Relaxed structures from a DFT study of F on O's site next to interstitial H in Si2N2O (Cmc21)

They can include metastable forms, forms that only their symmetry keeps from distorting, and reference structures, such as a clean host or a free molecule. Many lattices were held, and may come from another functional. Learned potentials proposed many of the starting structures, and made any amorphous part.

A supercell with the defect (1 F, 1 H, 64 N, 31 O and 64 Si atoms, charge -1, net moment 1 μB), relaxed in HSE06:
161
Lattice="4.4423 8.2515 -9.7118 -4.4423 -8.2515 -9.7118 -13.327 -2.7505 0" pbc="T T T"
N -1.95 -0.679 -18.676
Si -11.779 -3.557 -16.993
Si -10.42 -0.815 -16.999
Si -7.24 -0.778 -16.992
Si -1.633 -0.777 -16.99
O -13.366 -3.784 -16.729
O -8.833 -1.048 -16.745
N -11.325 -2.069 -16.241
N -6.385 -2.076 -16.239
N -2.486 -2.079 -16.24
N -6.768 0.702 -16.24
N -2.11 0.702 -16.24
H -4.443 1.816 -15.742
Si -10.477 -4.668 -14.573
Si -7.318 -4.672 -14.57
Si -11.764 -1.911 -14.585
Si -6.012 -1.922 -14.57
Si -2.861 -1.921 -14.571
Si -10.438 0.827 -14.582
Si -7.257 0.844 -14.602
Si -1.619 0.849 -14.606
O -8.897 -4.355 -14.354
O -8.853 1.124 -14.402
O -0.023 1.146 -14.416
O -4.436 -1.624 -14.322
N -10.842 -6.178 -13.815
N -11.39 -3.418 -13.816
N -6.401 -3.428 -13.812
N -2.478 -3.428 -13.811
N -10.845 -0.672 -13.812
N -6.916 -0.669 -13.814
N -1.956 -0.666 -13.817
N -6.4 2.089 -13.788
N -2.487 2.085 -13.789
Si -10.465 -6.326 -12.14
Si -7.31 -6.326 -12.139
Si -11.758 -3.574 -12.142
Si -6.014 -3.578 -12.141
Si -2.859 -3.575 -12.141
Si -10.458 -0.83 -12.144
Si -7.303 -0.823 -12.148
Si -1.58 -0.816 -12.148
Si -6.019 1.932 -12.13
Si -2.871 1.93 -12.132
Si -1.572 4.668 -12.148
Si 1.583 4.672 -12.144
O -8.887 -6.633 -11.915
O -13.334 -3.88 -11.907
O -4.435 -3.891 -11.914
O -8.88 -1.142 -11.92
O -4.445 1.616 -11.88
O 0.007 4.354 -11.917
N -15.265 -7.568 -11.381
N -11.375 -7.573 -11.382
N -10.853 -4.823 -11.39
N -6.92 -4.824 -11.388
N -11.377 -2.07 -11.382
N -6.388 -2.07 -11.384
N -2.487 -2.068 -11.384
N -10.829 0.676 -11.383
N -6.932 0.679 -11.378
N -1.958 0.68 -11.376
N -6.4 3.437 -11.372
N -2.49 3.433 -11.372
N 1.962 6.175 -11.388
Si -16.217 -10.161 -9.708
Si -14.875 -7.422 -9.709
Si -11.712 -7.402 -9.692
Si -6.053 -7.397 -9.691
Si -10.448 -4.675 -9.715
Si -7.327 -4.676 -9.714
Si -11.754 -1.934 -9.706
Si -6.013 -1.936 -9.707
Si -2.862 -1.928 -9.711
Si -10.454 0.818 -9.71
Si -7.306 0.818 -9.708
Si -1.575 0.824 -9.708
Si -6.031 3.585 -9.703
Si -2.878 3.578 -9.706
Si -1.575 6.321 -9.718
Si 1.585 6.323 -9.716
O -8.887 -4.261 -9.562
O -13.302 -7.094 -9.468
O -4.463 -7.077 -9.469
O -4.436 -1.609 -9.475
O -8.88 1.13 -9.47
O -0.002 1.149 -9.476
O -4.454 3.897 -9.462
O 0.005 6.586 -9.51
N -15.256 -8.936 -8.959
N -11.362 -8.93 -8.965
N -10.765 -6.177 -8.954
N -7.008 -6.178 -8.954
N -11.385 -3.441 -8.956
N -6.392 -3.44 -8.958
N -2.494 -3.438 -8.956
N -10.834 -0.687 -8.954
N -6.926 -0.686 -8.952
N -1.937 -0.688 -8.952
N -6.398 2.071 -8.952
N -2.502 2.065 -8.953
N -6.964 4.825 -8.955
N -1.962 4.819 -8.952
N 1.966 4.817 -8.955
F -8.868 -7.728 -7.809
Si -7.655 -6.363 -7.294
Si -10.123 -6.349 -7.291
Si -11.717 -3.624 -7.276
Si -6.06 -3.628 -7.278
Si -2.895 -3.588 -7.286
Si -10.461 -0.841 -7.282
Si -7.306 -0.843 -7.282
Si -1.553 -0.843 -7.281
Si -6.027 1.925 -7.281
Si -2.869 1.919 -7.28
Si -1.572 4.674 -7.285
Si 1.58 4.671 -7.287
O 0.004 4.348 -7.06
O -13.307 -3.918 -7.031
O -4.468 -3.915 -7.043
O -8.884 -1.146 -7.049
O -4.449 1.624 -7.035
N -15.292 -7.573 -6.532
N -10.75 -4.832 -6.533
N -7.028 -4.837 -6.538
N -11.375 -2.087 -6.53
N -6.395 -2.09 -6.529
N -2.498 -2.078 -6.533
N -10.838 0.669 -6.527
N -6.929 0.668 -6.527
N -1.948 0.67 -6.531
N -6.436 3.428 -6.529
N -2.486 3.425 -6.526
Si -10.436 -4.674 -4.858
Si -7.338 -4.678 -4.863
Si -11.755 -1.932 -4.861
Si -6.014 -1.939 -4.86
Si -2.862 -1.927 -4.858
Si -10.458 0.821 -4.857
Si -7.306 0.818 -4.856
Si -1.575 0.828 -4.858
O -4.437 -1.619 -4.619
O -8.882 1.131 -4.623
O -0.002 1.15 -4.624
O -8.886 -4.31 -4.518
N -11.386 -3.434 -4.102
N -6.385 -3.443 -4.107
N -2.464 -3.429 -4.1
N -10.841 -0.682 -4.098
N -6.926 -0.685 -4.099
N -1.949 -0.678 -4.1
N -2.498 2.071 -4.104
Si -11.755 -3.574 -2.431
Si -10.46 -0.828 -2.427
Si -7.309 -0.827 -2.425
Si -1.573 -0.821 -2.424
O -13.328 -3.891 -2.189
O -8.886 -1.148 -2.196
N -11.387 -2.065 -1.668
N -6.397 -2.079 -1.677
N -1.954 0.682 -1.669
